Relaxed structures: P4/mmm FeNi(100) on Fm-3m Cu(110)

1 cell of FeNi(100) on 1 of Cu(110), with [010] along [1-10]; the film is strained by +1.0% and +0.9% in the plane and −1.1% along its normal. The learned potential PET-MAD placed the film on the substrate, for up to three pairs of terminations. DFT then relaxed up to 6 Å on each side of the interface, with the rest of the substrate held and the rest of the film rigid, and the same atoms of each slab alone.

The interface (10 Cu, 5 Fe and 5 Ni atoms), relaxed in r2SCAN+rVV10:
20
Lattice="2.5239 0 0 0 3.5694 0 0 0 38.4" pbc="T T F"
Cu 1.266 1.783 7.425
Cu 0.004 3.568 8.56
Cu 1.267 1.785 9.858
Cu 0.001 0 11.093
Cu 1.262 1.785 12.331
Cu 0 3.569 13.588
Cu 1.261 1.784 14.837
Cu 2.522 3.568 16.084
Cu 1.26 1.783 17.346
Cu 2.522 3.568 18.578
Fe 1.261 1.782 19.915
Ni 2.523 3.567 21.09
Fe 1.261 1.782 22.345
Ni 2.523 3.567 23.574
Fe 1.261 1.782 24.821
Ni 2.523 3.567 26.059
Fe 1.261 1.782 27.294
Ni 2.523 3.567 28.53
Fe 1.261 1.782 29.765
Ni 2.523 3.567 31

The slab of Fm-3m Cu(110) alone (10 Cu atoms), relaxed in r2SCAN+rVV10:
10
Lattice="2.5239 0 0 0 3.5694 0 0 0 25.6" pbc="T T F"
Cu 1.266 1.783 7.272
Cu 0.004 3.568 8.407
Cu 1.267 1.785 9.704
Cu 0.001 0 10.939
Cu 1.262 1.785 12.178
Cu 2.523 0 13.443
Cu 1.261 1.785 14.698
Cu 2.522 0 15.944
Cu 1.259 1.785 17.244
Cu 2.521 0 18.375

The strained slab of P4/mmm FeNi(100) alone (5 Fe and 5 Ni atoms), relaxed in r2SCAN+rVV10:
10
Lattice="2.5239 0 0 0 3.5694 0 0 0 25.6" pbc="T T F"
Fe 1.265 1.781 7.327
Ni 0.003 3.566 8.408
Fe 1.265 1.782 9.687
Ni 0.002 3.566 10.933
Fe 1.263 1.782 12.195
Ni 0 3.566 13.418
Fe 1.262 1.782 14.653
Ni 0 3.566 15.888
Fe 1.262 1.782 17.124
Ni 0 3.566 18.359

The interface (10 Cu, 5 Fe and 5 Ni atoms), relaxed in r2SCAN+rVV10:
20
Lattice="2.5239 0 0 0 3.5694 0 0 0 38.4" pbc="T T F"
Cu 1.266 1.783 7.457
Cu 0.004 3.568 8.592
Cu 1.267 1.785 9.889
Cu 0.001 0 11.124
Cu 1.262 1.785 12.363
Cu 2.523 0.002 13.609
Cu 1.259 1.787 14.86
Cu 2.518 0.004 16.097
Cu 1.253 1.79 17.354
Cu 2.512 0.006 18.579
Ni 1.248 1.791 19.849
Fe 2.509 0.006 21.061
Ni 1.247 1.791 22.304
Fe 2.509 0.007 23.558
Ni 1.247 1.792 24.773
Fe 2.509 0.007 26.019
Ni 1.247 1.792 27.255
Fe 2.509 0.007 28.49
Ni 1.247 1.792 29.725
Fe 2.509 0.007 30.96

The strained slab of P4/mmm FeNi(100) alone (5 Fe and 5 Ni atoms), relaxed in r2SCAN+rVV10:
10
Lattice="2.5239 0 0 0 3.5694 0 0 0 25.6" pbc="T T F"
Ni 1.247 1.786 7.301
Fe 2.508 0.002 8.398
Ni 1.246 1.787 9.693
Fe 2.509 0.002 10.946
Ni 1.247 1.787 12.175
Fe 2.509 0.002 13.418
Ni 1.246 1.787 14.653
Fe 2.509 0.002 15.888
Ni 1.246 1.787 17.124
Fe 2.509 0.002 18.359
